Relaxed point defects in Sr2Ta2O7 (Cmcm)

Each is one defect in a periodic cell, named by the atoms that it adds and removes. Nearby atoms may have rearranged, and its site needn't be the most stable one. Unless it was free, the lattice is the bulk crystal's, which may come from another functional.

O in place of one Ta atom (O57Sr16Ta15, charge +2, atomic moments summing to 2.5 μB), loosely relaxed in r2SCAN:
88
Lattice="-7.9158 0 5.7017 -7.9158 0 -5.7017 -5.9369 -13.6579 0" pbc="T T T"
O -11.705 -9.503 -4.728
Sr -9.933 -5.784 -4.495
Ta -7.91 -1.451 -4.255
Sr -11.951 -11.927 -4.163
O -9.902 -1.327 -4.053
O -10.07 -7.874 -3.065
O -12.817 -6.643 -2.989
O -7.874 -5.55 -3.047
O -12.153 -5.474 -3.021
O -13.734 -13.487 -2.891
O -10.023 -13.507 -2.945
O -11.999 -2.716 -2.706
O -7.847 -2.551 -2.671
O -10.171 -10.738 -2.625
O -13.423 -10.658 -2.389
Sr -8.023 -7.783 -1.776
Sr -15.799 -7.847 -1.723
O -15.825 -12.315 -1.564
O -7.922 -12.312 -1.59
Ta -7.917 -4.375 -1.633
O -9.913 -4.122 -1.647
Sr -11.836 -8.686 -1.485
Ta -13.833 -12.101 -1.365
Ta -9.911 -12.11 -1.358
O -5.957 -4.026 -1.398
Sr -13.847 -1.443 -1.379
Sr -9.885 -1.443 -1.432
Sr -5.942 -1.4 -1.373
Ta -17.809 -12.188 -1.325
Ta -11.848 -4.232 -1.224
O -13.821 -4.105 -1.226
O -11.846 -12.481 -1.099
O -6.275 -8.946 -0.385
O -11.753 -5.819 -0.309
O -7.874 -5.704 -0.306
O -4.081 -5.736 -0.254
O -15.847 -5.726 -0.209
O -13.966 -8.246 -0.095
O -17.561 -8.03 -0.086
O -11.694 -0.152 -0.067
O -6.12 -13.637 0.036
O -9.662 -8.253 0.019
O -15.914 -2.727 0.047
O -8.065 -0.185 -0.003
O -3.794 -0.148 -0.031
O -11.708 -2.872 0.145
O -8.017 -2.94 0.119
O -3.932 -2.899 0.133
O -17.631 -11.089 0.215
O -9.79 -11.077 0.224
O -13.966 -11.162 0.326
O -6.16 -11.099 0.354
O -6.273 -9.692 0.658
Sr -6.05 -4.728 1.124
O -11.913 -9.642 1.175
Sr -13.799 -5.966 1.153
Ta -17.827 -9.223 1.31
Sr -9.825 -5.896 1.279
O -5.955 -1.365 1.313
O -13.839 -1.31 1.291
Ta -13.924 -9.344 1.422
Ta -7.95 -1.569 1.393
Ta -3.96 -1.539 1.445
Sr -15.851 -12.255 1.489
Sr -8.004 -12.311 1.542
Sr -11.866 -12.239 1.47
Ta -10.032 -9.315 1.495
Ta -11.885 -1.407 1.53
O -15.821 -9.62 1.746
O -9.89 -1.298 1.696
O -8.202 -9.837 2.222
O -11.892 -5.425 2.64
O -13.732 -7.972 2.685
O -10.127 -7.902 2.709
O -10.035 -13.614 2.849
O -7.789 -5.53 2.772
O -13.708 -13.596 2.872
O -10.14 -10.861 2.996
O -13.63 -10.832 3.023
O -7.781 -2.664 3.001
O -11.935 -2.55 3.063
Ta -11.886 -4.387 4.134
Ta -13.846 -12.249 4.216
Ta -7.911 -4.368 4.238
O -9.896 -4.129 4.235
Sr -9.893 -1.517 4.348
Sr -11.893 -8.034 4.444
O -11.886 -12.385 4.602

O in place of one Ta atom (O57Sr16Ta15, charge -2, atomic moments summing to 0.9 μB), loosely relaxed in r2SCAN:
88
Lattice="-7.9158 0 5.7017 -7.9158 0 -5.7017 -5.9369 -13.6579 0" pbc="T T T"
O -11.614 -9.522 -4.745
Sr -11.966 -11.923 -4.364
Ta -7.902 -1.494 -4.295
Sr -9.878 -5.831 -4.069
O -9.888 -1.409 -4.076
O -13.707 -7.729 -3.136
O -7.716 -2.882 -2.987
O -13.693 -11.076 -2.891
O -10.044 -10.984 -2.935
O -9.941 -8.048 -2.853
O -12.068 -2.827 -2.913
O -4.106 -0.062 -2.857
O -7.758 -0.176 -2.767
O -11.96 -5.683 -2.709
O -7.798 -5.8 -2.643
O -15.841 -12.452 -1.745
O -7.929 -12.439 -1.718
Sr -15.828 -8.142 -1.684
O -9.892 -4.109 -1.677
Sr -13.846 -1.51 -1.453
Sr -5.941 -1.489 -1.45
Sr -9.894 -1.447 -1.458
Ta -17.8 -12.193 -1.448
Ta -13.86 -12.182 -1.449
Ta -9.892 -12.152 -1.443
Sr -7.908 -8.027 -1.402
Ta -11.867 -4.385 -1.376
Ta -7.924 -4.387 -1.411
Ta -3.96 -4.367 -1.401
Sr -11.846 -7.896 -1.298
O -13.846 -4.141 -1.262
O -11.864 -12.433 -1.191
O -5.942 -4.101 -1.154
O -6.153 -10.812 -0.255
O -15.929 -2.567 -0.23
O -8.042 -2.648 -0.2
O -17.523 -10.943 -0.056
O -14.081 -10.926 -0.051
O -11.75 -2.706 -0.101
O -3.83 -2.682 -0.109
O -9.705 -13.64 0.024
O -9.722 -10.893 -0.041
O -11.785 -5.642 0.003
O -3.857 -5.57 0.028
O -11.655 -0.02 0
O -14.056 -13.653 0.093
O -6.137 -13.547 0.105
O -13.982 -8.039 0.069
O -9.849 -7.97 0.137
O -17.497 -7.919 0.107
O -8.041 -5.492 0.066
O -15.924 -5.411 0.131
O -6.087 -7.569 0.372
O -11.937 -9.686 1.098
O -5.931 -1.325 1.142
O -13.849 -1.29 1.151
Sr -11.863 -12.291 1.376
Sr -15.83 -12.23 1.407
Sr -7.777 -11.873 1.397
Ta -13.846 -9.363 1.431
Ta -17.75 -9.254 1.394
O -5.933 -8.43 1.426
Sr -13.874 -5.903 1.407
Ta -11.893 -1.498 1.42
Ta -7.916 -1.548 1.406
Ta -3.94 -1.499 1.408
Ta -9.965 -9.27 1.495
Sr -5.972 -5.137 1.48
Sr -9.918 -5.843 1.638
O -9.897 -1.425 1.647
O -15.77 -9.67 1.711
O -8.169 -9.521 1.88
O -13.691 -11.145 2.638
O -7.656 -2.978 2.661
O -10.157 -11.04 2.771
O -12.07 -2.77 2.841
O -13.701 -8.181 2.879
O -10.207 -8.026 2.877
O -7.759 -0.235 2.918
O -4.147 -0.111 2.872
O -12.012 -5.656 2.984
O -7.852 -5.786 3.076
O -9.898 -4.085 4.036
Ta -13.856 -12.163 4.257
Ta -7.937 -4.378 4.325
Sr -9.917 -1.41 4.261
O -11.87 -12.43 4.508
Sr -11.875 -7.927 4.648

O in place of one Ta atom (O57Sr16Ta15, charge -4, atomic moments summing to 0.8 μB), loosely relaxed in r2SCAN:
88
Lattice="-7.9158 0 5.7017 -7.9158 0 -5.7017 -5.9369 -13.6579 0" pbc="T T T"
O -11.604 -9.603 -4.793
Sr -11.971 -11.961 -4.378
Ta -7.86 -1.536 -4.256
O -9.844 -1.302 -4.093
Sr -9.888 -5.824 -4.027
O -7.737 -2.915 -3.051
O -9.993 -11.073 -3.023
O -13.733 -7.851 -2.991
O -13.717 -11.129 -2.919
O -10.023 -8.144 -2.857
O -11.893 -2.841 -2.917
O -12.052 -0.157 -2.769
O -4.066 -0.12 -2.783
O -7.712 -0.227 -2.684
O -8.023 -5.872 -2.587
O -11.921 -5.756 -2.617
O -15.811 -12.54 -1.751
O -7.9 -12.455 -1.713
Sr -15.828 -8.329 -1.689
Ta -17.758 -12.205 -1.463
Ta -13.85 -12.216 -1.462
Ta -9.868 -12.148 -1.462
Sr -7.93 -8.175 -1.463
O -9.884 -4.19 -1.487
Sr -13.795 -1.574 -1.469
Sr -9.814 -1.605 -1.5
O -13.853 -4.112 -1.402
Sr -5.89 -1.479 -1.445
Sr -11.899 -7.912 -1.309
Ta -15.811 -4.378 -1.327
Ta -11.766 -4.423 -1.32
Ta -3.935 -4.357 -1.289
O -11.842 -12.375 -1.211
O -5.859 -3.898 -1.211
Ta -7.641 -4.763 -1.1
O -6.53 -6.313 -0.615
O -6.153 -9.444 -0.49
O -17.402 -10.849 -0.187
O -6.092 -10.845 -0.18
O -7.919 -2.593 -0.24
O -15.893 -2.458 -0.249
O -14.135 -10.917 -0.097
O -9.675 -10.812 -0.143
O -11.799 -2.641 -0.141
O -3.784 -2.581 -0.136
O -17.613 -13.582 0.066
O -9.73 -13.552 0.096
O -14.018 -8.033 0.054
O -17.514 -7.855 0.125
O -11.887 -5.61 0.115
O -13.95 -13.59 0.182
O -6.059 -13.386 0.162
O -9.876 -7.921 0.194
O -3.891 -5.501 0.165
O -15.868 -5.202 0.301
O -8.28 -5.011 0.608
O -11.941 -9.76 1.029
O -5.897 -1.353 1.235
O -13.82 -1.251 1.18
Ta -17.764 -9.249 1.336
Ta -7.879 -1.608 1.346
Sr -11.858 -12.314 1.355
Sr -15.827 -12.202 1.387
Sr -7.804 -11.873 1.39
Ta -13.849 -9.361 1.378
Ta -11.862 -1.493 1.418
Ta -3.887 -1.486 1.441
Ta -9.99 -9.287 1.485
Sr -13.932 -5.935 1.574
O -9.861 -1.354 1.57
O -15.772 -9.653 1.72
Sr -6.045 -5.636 1.672
Sr -10.04 -5.933 1.8
O -8.188 -9.517 1.863
O -13.69 -11.125 2.676
O -10.092 -11.142 2.675
O -13.659 -8.128 2.741
O -7.791 -2.896 2.743
O -11.954 -2.791 2.791
O -10.342 -8.18 2.947
O -7.714 -0.202 2.989
O -12.039 -5.667 3.124
O -7.957 -5.903 3.298
O -9.892 -4.073 4.149
Ta -13.807 -12.296 4.19
Sr -9.892 -1.46 4.19
O -11.821 -12.379 4.481
Sr -12.178 -7.876 4.758

Sr in place of one O atom (O55Sr17Ta16, charge +2), loosely relaxed in r2SCAN:
88
Lattice="-7.9158 0 5.7017 -7.9158 0 -5.7017 -5.9369 -13.6579 0" pbc="T T T"
Sr -9.915 -5.788 -4.507
O -9.879 -1.302 -4.469
Sr -11.853 -12.231 -4.252
Ta -7.888 -1.482 -4.255
O -11.854 -9.529 -4.175
Ta -13.79 -9.325 -4.155
O -13.858 -7.746 -3.205
O -9.764 -8.006 -2.991
O -17.609 -13.615 -2.863
O -13.982 -13.577 -2.908
O -13.956 -10.918 -2.867
O -8.037 -5.328 -2.882
O -9.713 -10.908 -2.78
O -11.684 -5.561 -2.818
O -11.753 -2.665 -2.716
O -8.028 -2.53 -2.662
O -11.867 -12.361 -1.609
Sr -11.822 -7.81 -1.566
Sr -7.951 -7.235 -1.574
O -13.823 -4.14 -1.614
O -5.907 -4.032 -1.647
Sr -15.779 -7.794 -1.504
Ta -9.924 -12.28 -1.42
Ta -17.777 -12.171 -1.406
Ta -13.842 -12.166 -1.396
Ta -11.821 -4.368 -1.398
Ta -3.964 -4.394 -1.441
Ta -7.905 -4.142 -1.424
Sr -13.811 -1.541 -1.388
Sr -5.902 -1.464 -1.402
Sr -9.907 -1.382 -1.378
O -7.891 -12.412 -1.201
O -15.81 -12.346 -1.224
Sr -7.844 -9.954 -1.178
O -9.882 -3.984 -1.143
O -15.718 -5.717 -0.107
O -11.891 -5.716 -0.116
O -4.134 -5.72 -0.133
O -7.782 -5.472 -0.088
O -9.774 -8.153 -0.047
O -17.816 -8.076 -0.028
O -13.77 -8.081 0.003
O -7.667 -2.707 0.045
O -15.626 -0.112 -0.041
O -11.987 -0.068 -0.021
O -4.12 -0.074 -0.025
O -7.768 -0.028 -0.031
O -17.902 -11.02 0.124
O -13.724 -10.991 0.125
O -9.89 -11.007 0.067
O -5.881 -11.048 0.076
O -15.662 -2.807 0.075
O -12.047 -2.806 0.059
O -4.102 -2.805 0.074
O -9.873 -1.329 1.241
O -15.807 -9.618 1.303
Sr -9.855 -5.815 1.314
Sr -15.81 -12.226 1.432
O -7.896 -9.617 1.383
Ta -17.752 -9.302 1.361
Ta -13.824 -9.305 1.385
Sr -13.819 -5.745 1.434
Ta -11.855 -1.543 1.445
Sr -7.901 -12.255 1.511
Sr -11.831 -12.206 1.455
Ta -9.868 -9.307 1.455
Ta -7.891 -1.486 1.475
Ta -3.944 -1.533 1.466
O -11.859 -9.559 1.579
Sr -5.917 -5.385 1.574
O -13.826 -1.277 1.672
O -5.913 -1.25 1.692
O -9.855 -7.963 2.724
O -17.642 -13.634 2.832
O -13.996 -13.625 2.815
O -13.979 -8.018 2.781
O -13.996 -10.912 2.927
O -9.805 -10.905 2.872
O -11.778 -5.626 2.874
O -8.016 -5.562 2.897
O -11.709 -2.674 2.974
O -8.011 -2.671 2.974
O -11.834 -12.406 4.095
Sr -11.891 -7.879 4.18
Ta -13.761 -12.282 4.299
Ta -7.913 -4.37 4.314
Sr -9.881 -1.506 4.333
O -9.897 -4.127 4.553

Sr in place of one O atom (O55Sr17Ta16, charge +4), loosely relaxed in r2SCAN:
88
Lattice="-7.9158 0 5.7017 -7.9158 0 -5.7017 -5.9369 -13.6579 0" pbc="T T T"
Sr -9.971 -5.79 -4.571
O -9.878 -1.31 -4.417
Sr -11.775 -12.309 -4.266
O -11.877 -9.638 -4.204
Ta -7.888 -1.467 -4.222
Ta -13.822 -9.564 -4.061
O -13.858 -7.845 -3.37
O -9.904 -7.99 -3.076
O -8.081 -5.202 -2.961
O -17.618 -13.604 -2.852
O -13.972 -13.42 -2.929
O -9.73 -10.928 -2.764
O -11.711 -5.545 -2.841
O -11.774 -2.651 -2.668
O -13.997 -10.689 -2.61
O -8.003 -2.407 -2.568
Sr -8.092 -7.177 -1.802
O -5.903 -4.03 -1.721
O -11.876 -12.361 -1.581
Sr -11.883 -7.803 -1.565
Sr -15.747 -7.801 -1.496
Ta -3.964 -4.412 -1.46
O -13.827 -4.151 -1.536
Ta -9.939 -12.297 -1.409
Ta -17.759 -12.157 -1.43
Sr -7.905 -9.939 -1.366
Ta -11.812 -4.377 -1.403
Ta -7.9 -4.126 -1.428
Sr -13.801 -1.543 -1.352
Sr -5.862 -1.492 -1.375
Sr -9.958 -1.387 -1.354
Ta -13.842 -12.248 -1.291
O -15.8 -12.379 -1.176
O -7.883 -12.381 -1.181
O -9.869 -3.982 -1.122
O -4.186 -5.783 -0.201
O -7.735 -5.536 -0.182
O -9.783 -8.183 -0.148
O -17.828 -8.129 -0.101
O -15.726 -5.73 -0.099
O -11.875 -5.734 -0.132
O -5.851 -10.869 0.02
O -11.973 -0.093 -0.006
O -7.75 -0.054 -0.012
O -4.09 -0.096 -0.005
O -15.633 -0.026 0.026
O -17.87 -11.048 0.132
O -9.91 -11.025 0.082
O -13.792 -8.074 0.075
O -12.06 -2.859 0.123
O -4.119 -2.856 0.12
O -15.658 -2.789 0.136
O -7.619 -2.77 0.122
O -13.725 -11.006 0.188
O -7.828 -9.596 1.162
Ta -17.798 -9.323 1.308
Sr -9.814 -5.79 1.257
O -9.85 -1.345 1.266
O -15.832 -9.597 1.387
Ta -13.843 -9.309 1.43
Ta -9.874 -9.303 1.36
Sr -13.804 -5.328 1.383
Sr -7.963 -12.302 1.459
Sr -15.838 -12.246 1.451
Sr -11.817 -12.211 1.488
Sr -5.915 -5.342 1.548
Ta -11.844 -1.555 1.461
Ta -3.955 -1.558 1.484
Ta -7.884 -1.541 1.521
O -11.833 -9.503 1.61
O -13.822 -1.28 1.696
O -5.913 -1.244 1.716
O -9.735 -7.956 2.62
O -11.754 -5.598 2.816
O -17.64 -13.644 2.854
O -13.976 -13.645 2.874
O -13.988 -10.972 2.911
O -9.712 -10.877 2.867
O -7.99 -5.555 2.887
O -14.017 -8.212 2.997
O -11.699 -2.668 3.009
O -8.001 -2.677 3.03
Sr -11.763 -7.85 3.984
O -11.822 -12.373 4.122
Ta -13.761 -12.289 4.286
Ta -7.919 -4.392 4.319
Sr -9.89 -1.517 4.368
O -9.904 -4.152 4.574

Sr in place of one O atom (O55Sr17Ta16, charge +3, atomic moments summing to 0.5 μB), loosely relaxed in r2SCAN:
88
Lattice="-7.9158 0 5.7017 -7.9158 0 -5.7017 -5.9369 -13.6579 0" pbc="T T T"
Sr -9.93 -5.782 -4.507
O -9.878 -1.295 -4.46
Sr -11.831 -12.255 -4.263
Ta -7.889 -1.479 -4.251
O -11.866 -9.543 -4.206
Ta -13.804 -9.406 -4.138
O -13.862 -7.816 -3.205
O -9.784 -8.026 -2.991
O -17.612 -13.614 -2.86
O -13.983 -13.527 -2.913
O -8.046 -5.31 -2.888
O -9.717 -10.923 -2.788
O -13.962 -10.85 -2.82
O -11.692 -5.572 -2.807
O -11.756 -2.673 -2.717
O -8.018 -2.5 -2.649
O -5.904 -4.032 -1.652
O -11.871 -12.358 -1.614
Sr -11.833 -7.808 -1.55
Sr -8 -7.213 -1.598
O -13.824 -4.141 -1.597
Sr -15.774 -7.797 -1.478
Ta -9.934 -12.295 -1.42
Ta -17.771 -12.166 -1.417
Ta -13.842 -12.195 -1.361
Ta -11.819 -4.373 -1.388
Ta -3.965 -4.406 -1.437
Ta -7.9 -4.139 -1.421
Sr -13.804 -1.536 -1.383
Sr -5.889 -1.474 -1.402
Sr -9.924 -1.389 -1.374
Sr -7.902 -9.958 -1.272
O -7.893 -12.401 -1.201
O -15.806 -12.344 -1.212
O -9.876 -3.989 -1.143
O -9.785 -8.15 -0.066
O -15.719 -5.714 -0.088
O -11.886 -5.715 -0.102
O -4.154 -5.742 -0.138
O -7.761 -5.476 -0.091
O -5.875 -10.981 0.042
O -17.818 -8.074 -0.031
O -13.772 -8.063 0.044
O -7.67 -2.701 0.049
O -15.625 -0.063 -0.02
O -11.982 -0.057 -0.018
O -4.12 -0.074 -0.019
O -7.759 -0.017 -0.031
O -17.9 -11.012 0.112
O -13.715 -10.98 0.122
O -9.902 -11.003 0.055
O -15.673 -2.777 0.07
O -12.036 -2.799 0.052
O -4.097 -2.811 0.074
O -9.866 -1.322 1.247
O -15.81 -9.616 1.315
O -7.874 -9.599 1.281
Ta -17.76 -9.31 1.346
Sr -9.843 -5.791 1.321
Sr -15.825 -12.241 1.432
Ta -13.83 -9.307 1.405
Ta -9.875 -9.305 1.427
Sr -13.815 -5.737 1.445
Ta -11.851 -1.549 1.447
Sr -7.915 -12.264 1.489
Sr -11.819 -12.212 1.458
Ta -7.89 -1.505 1.491
Ta -3.945 -1.542 1.47
O -11.852 -9.543 1.597
Sr -5.911 -5.375 1.597
O -13.826 -1.275 1.669
O -5.915 -1.251 1.694
O -9.813 -7.969 2.702
O -17.646 -13.646 2.839
O -13.991 -13.623 2.826
O -13.997 -8.062 2.845
O -14.004 -10.924 2.917
O -9.764 -10.9 2.855
O -11.77 -5.639 2.877
O -8.002 -5.571 2.911
O -11.706 -2.687 2.968
O -8.011 -2.678 2.979
O -11.832 -12.385 4.088
Sr -11.835 -7.877 4.131
Ta -13.761 -12.279 4.287
Ta -7.911 -4.379 4.326
Sr -9.887 -1.516 4.34
O -9.898 -4.141 4.558

Sr in place of one Ta atom (O56Sr17Ta15, charge -3), loosely relaxed in r2SCAN:
88
Lattice="-7.9158 0 5.7017 -7.9158 0 -5.7017 -5.9369 -13.6579 0" pbc="T T T"
Sr -11.82 -12.183 -4.283
O -11.867 -9.477 -4.279
Ta -13.861 -9.307 -4.274
Sr -9.891 -5.746 -4.276
Ta -7.934 -1.508 -4.278
O -9.919 -1.263 -4.292
O -11.854 -2.859 -2.976
O -13.828 -10.934 -2.922
O -9.898 -10.856 -2.915
O -13.886 -8.024 -2.908
O -9.868 -7.961 -2.912
O -14.022 -13.643 -2.812
O -11.882 -5.744 -2.835
O -7.845 -5.682 -2.79
O -7.879 -2.738 -2.808
O -11.87 -0.017 -2.815
O -9.88 -13.553 -2.715
O -13.878 -4.179 -1.576
O -9.87 -4.196 -1.563
O -11.878 -12.246 -1.479
O -7.911 -12.241 -1.457
Ta -9.896 -12.135 -1.461
Sr -11.872 -7.845 -1.47
Ta -11.876 -4.395 -1.478
O -15.825 -12.251 -1.392
Ta -13.851 -12.174 -1.433
Ta -17.811 -12.133 -1.396
Sr -15.833 -7.852 -1.41
Sr -7.919 -7.852 -1.425
Ta -7.915 -4.402 -1.424
Ta -3.958 -4.409 -1.372
Sr -9.931 -1.451 -1.428
Sr -5.879 -1.464 -1.424
Sr -13.817 -1.448 -1.433
O -5.958 -4.19 -1.309
O -11.877 -2.733 -0.541
O -13.671 -13.654 -0.065
O -6.099 -13.641 -0.053
O -17.814 -13.504 -0.095
O -15.741 -5.674 -0.05
O -11.876 -5.653 -0.07
O -7.978 -5.682 -0.057
O -15.788 -2.732 -0.054
O -7.945 -2.744 -0.052
O -9.907 -13.642 -0.007
O -17.822 -10.815 0.015
O -3.977 -5.738 0.006
O -13.874 -10.949 0.06
O -9.893 -10.935 0.083
O -5.903 -10.926 0.055
O -9.912 -8.05 0.058
O -13.828 -8.049 0.061
O -5.971 -8.017 0.068
O -17.783 -7.94 0.076
O -3.974 -2.818 0.079
Sr -15.891 -12.198 1.42
Sr -11.859 -12.233 1.419
Sr -7.929 -12.22 1.419
O -11.88 -9.591 1.425
O -7.913 -9.567 1.42
O -15.832 -9.522 1.417
Ta -9.901 -9.351 1.425
Ta -13.845 -9.341 1.426
Ta -17.801 -9.241 1.424
Sr -13.814 -5.928 1.442
Sr -9.923 -5.935 1.428
Sr -5.949 -5.809 1.439
Sr -11.877 -1.699 1.416
Ta -7.901 -1.516 1.422
Ta -3.958 -1.53 1.426
O -5.915 -1.271 1.441
O -14.064 -1.011 1.42
O -9.685 -1.018 1.38
O -9.89 -10.961 2.735
O -13.879 -10.955 2.774
O -13.831 -8.06 2.801
O -9.907 -8.066 2.804
O -13.709 -13.656 2.899
O -11.862 -5.687 2.94
O -7.99 -5.687 2.921
O -7.983 -2.748 2.891
O -11.848 -2.777 3.345
O -11.881 -12.258 4.297
Ta -13.855 -12.172 4.276
Sr -11.87 -7.854 4.337
Ta -7.915 -4.401 4.282
Sr -9.942 -1.459 4.28
O -9.87 -4.208 4.453

Sr in place of one Ta atom (O56Sr17Ta15, charge -2, atomic moments summing to 0.9 μB), loosely relaxed in r2SCAN:
88
Lattice="-7.9158 0 5.7017 -7.9158 0 -5.7017 -5.9369 -13.6579 0" pbc="T T T"
O -9.917 -1.229 -4.567
Sr -9.896 -5.748 -4.368
Sr -11.858 -12.219 -4.305
Ta -13.847 -9.301 -4.269
Ta -7.922 -1.504 -4.249
O -11.863 -9.501 -4.032
O -6.145 -1.103 -3.863
O -11.662 -2.909 -3.067
O -13.983 -10.956 -2.916
O -9.737 -10.884 -2.921
O -13.973 -8.029 -2.895
O -9.769 -8.011 -2.91
O -14.214 -13.646 -2.809
O -11.781 -5.756 -2.796
O -7.997 -5.691 -2.767
O -8.115 -2.771 -2.826
O -11.662 -0.064 -2.811
O -13.882 -4.194 -1.772
O -11.865 -12.338 -1.743
Sr -11.868 -7.916 -1.556
O -5.947 -4.211 -1.634
Ta -9.89 -12.153 -1.496
Ta -11.893 -4.397 -1.473
Sr -13.913 -1.35 -1.456
Ta -13.853 -12.187 -1.434
Ta -17.82 -12.139 -1.38
Ta -7.916 -4.417 -1.417
Ta -3.946 -4.41 -1.362
Sr -9.898 -1.489 -1.45
Sr -5.922 -1.482 -1.416
Sr -7.91 -7.89 -1.308
Sr -15.835 -7.848 -1.306
O -9.883 -4.193 -1.24
O -15.84 -12.299 -1.137
O -7.893 -12.24 -1.114
O -11.992 -2.602 -0.712
O -18.145 -13.498 -0.088
O -21.608 -13.621 -0.023
O -13.507 -13.632 -0.048
O -10.058 -10.954 0.046
O -13.697 -10.93 0.017
O -5.714 -10.894 0.025
O -18.006 -10.81 -0.029
O -7.837 -5.69 -0.042
O -4.076 -5.707 -0.008
O -15.667 -5.641 -0.041
O -12.006 -5.536 -0.007
O -7.695 -2.763 -0.037
O -15.634 -2.702 -0.043
O -4.164 -0.034 -0.027
O -10.005 -8.061 0.055
O -13.737 -8.021 0.081
O -5.85 -8.028 0.083
O -17.889 -7.943 0.08
O -4.169 -2.874 0.165
O -9.683 -1.126 0.991
O -7.905 -9.57 1.195
O -15.834 -9.536 1.166
Sr -9.9 -5.924 1.311
Sr -15.85 -12.259 1.435
Sr -11.873 -12.189 1.404
Sr -7.911 -12.194 1.423
Ta -9.896 -9.367 1.422
Ta -17.799 -9.254 1.421
Ta -13.853 -9.321 1.412
Sr -11.876 -1.77 1.412
Ta -7.907 -1.513 1.401
Ta -3.957 -1.419 1.425
O -11.886 -9.581 1.631
Sr -13.854 -5.888 1.584
Sr -5.953 -5.8 1.565
O -5.916 -1.226 1.706
O -9.748 -10.994 2.726
O -14.058 -10.936 2.777
O -13.933 -8.059 2.806
O -9.806 -8.091 2.788
O -14.027 -13.649 2.878
O -8.088 -5.66 2.946
O -11.734 -5.636 2.921
O -8.116 -2.727 2.879
O -17.438 -13.549 2.965
O -11.758 -2.638 3.514
O -11.895 -12.276 3.944
Sr -11.862 -7.878 4.219
Ta -13.855 -12.126 4.271
Ta -7.917 -4.38 4.287
Sr -9.844 -1.379 4.302
O -9.871 -4.191 4.634

Ta in place of one O atom (O55Sr16Ta17, charge +1), loosely relaxed in r2SCAN:
88
Lattice="-7.9158 0 5.7017 -7.9158 0 -5.7017 -5.9369 -13.6579 0" pbc="T T T"
O -13.649 -13.534 -5.526
O -9.853 -1.305 -4.489
Sr -9.925 -5.791 -4.304
Ta -7.881 -1.485 -4.276
Sr -11.745 -12.237 -4.243
Ta -13.79 -9.439 -4.176
O -11.888 -9.609 -4.142
O -13.975 -11.034 -3.005
O -9.785 -10.971 -2.992
O -9.871 -8.05 -2.921
O -14.009 -8.048 -2.933
O -11.784 -2.743 -2.861
O -7.983 -2.74 -2.869
O -8.065 -0.06 -2.75
O -11.642 -0.046 -2.84
O -11.831 -5.675 -2.732
O -7.957 -5.551 -2.739
O -11.851 -12.406 -1.678
O -5.909 -4.042 -1.59
O -13.842 -4.1 -1.51
Sr -13.784 -1.468 -1.456
Ta -13.802 -12.207 -1.403
Ta -17.761 -12.143 -1.448
Ta -9.859 -12.07 -1.418
Sr -11.918 -7.822 -1.421
Ta -3.964 -4.392 -1.389
Ta -11.847 -4.349 -1.405
Ta -7.895 -4.231 -1.397
Sr -9.893 -1.448 -1.426
Sr -5.87 -1.416 -1.439
Sr -8.139 -7.484 -1.313
O -9.886 -4.03 -1.323
O -15.78 -12.31 -1.226
O -7.887 -12.078 -1.168
Ta -6.784 -10.069 -1.176
Sr -15.818 -7.809 -1.214
O -7.78 -2.562 -0.153
O -13.633 -10.798 -0.068
O -5.992 -8.349 -0.063
O -11.981 -2.671 -0.08
O -4.024 -2.67 -0.094
O -15.703 -2.618 -0.117
O -17.893 -13.616 0.019
O -9.944 -13.576 0.008
O -17.959 -10.885 -0.036
O -10.259 -10.846 -0.03
O -15.79 -5.577 0.013
O -11.877 -5.574 -0.015
O -4.076 -5.63 -0.016
O -7.863 -5.468 0.022
O -13.69 -13.523 0.073
O -17.932 -7.967 0.076
O -10.037 -7.945 0.138
O -13.761 -7.859 0.308
O -7.942 -9.749 0.907
O -15.848 -9.54 1.092
O -9.865 -1.321 1.191
Sr -15.856 -12.272 1.39
Sr -7.894 -12.305 1.448
Sr -11.847 -12.191 1.431
Ta -13.843 -9.359 1.403
Ta -17.77 -9.29 1.386
Ta -9.871 -9.325 1.398
Ta -11.832 -1.501 1.433
Ta -3.928 -1.49 1.417
Sr -9.899 -5.813 1.499
Sr -13.842 -5.552 1.491
Ta -7.899 -1.488 1.46
Sr -5.96 -5.821 1.565
O -13.813 -1.273 1.629
O -5.903 -1.251 1.569
O -11.886 -9.517 1.723
O -14.15 -11.054 2.688
O -9.724 -10.996 2.718
O -9.679 -8.127 2.806
O -11.73 -2.773 2.837
O -7.987 -2.803 2.812
O -8.099 -0.093 2.865
O -11.636 -0.019 2.878
O -11.861 -5.723 2.98
O -7.954 -5.678 3.005
O -14.139 -8.497 3.098
O -11.765 -12.42 4.022
Sr -11.854 -7.966 4.164
Ta -13.715 -12.267 4.333
Ta -7.905 -4.355 4.304
Sr -9.907 -1.502 4.274
O -9.898 -4.108 4.414
